Relaxed crystal structures

YAuO2 (R-3m), relaxed in r2SCAN+rVV10:
{"group": "R-3m", "cell": {"a": 3.538, "c": 18.055}, "sites": [["Au", "3a", 0, 0, 0], ["Y", "3b", 0, 0, 0.5], ["O", "6c", 0, 0, 0.1116]]}

AuRhO2 (R-3m), relaxed in r2SCAN+rVV10:
{"group": "R-3m", "cell": {"a": 3.08, "c": 18.34}, "sites": [["Au", "3a", 0, 0, 0], ["Rh", "3b", 0, 0, 0.5], ["O", "6c", 0, 0, 0.1121]]}
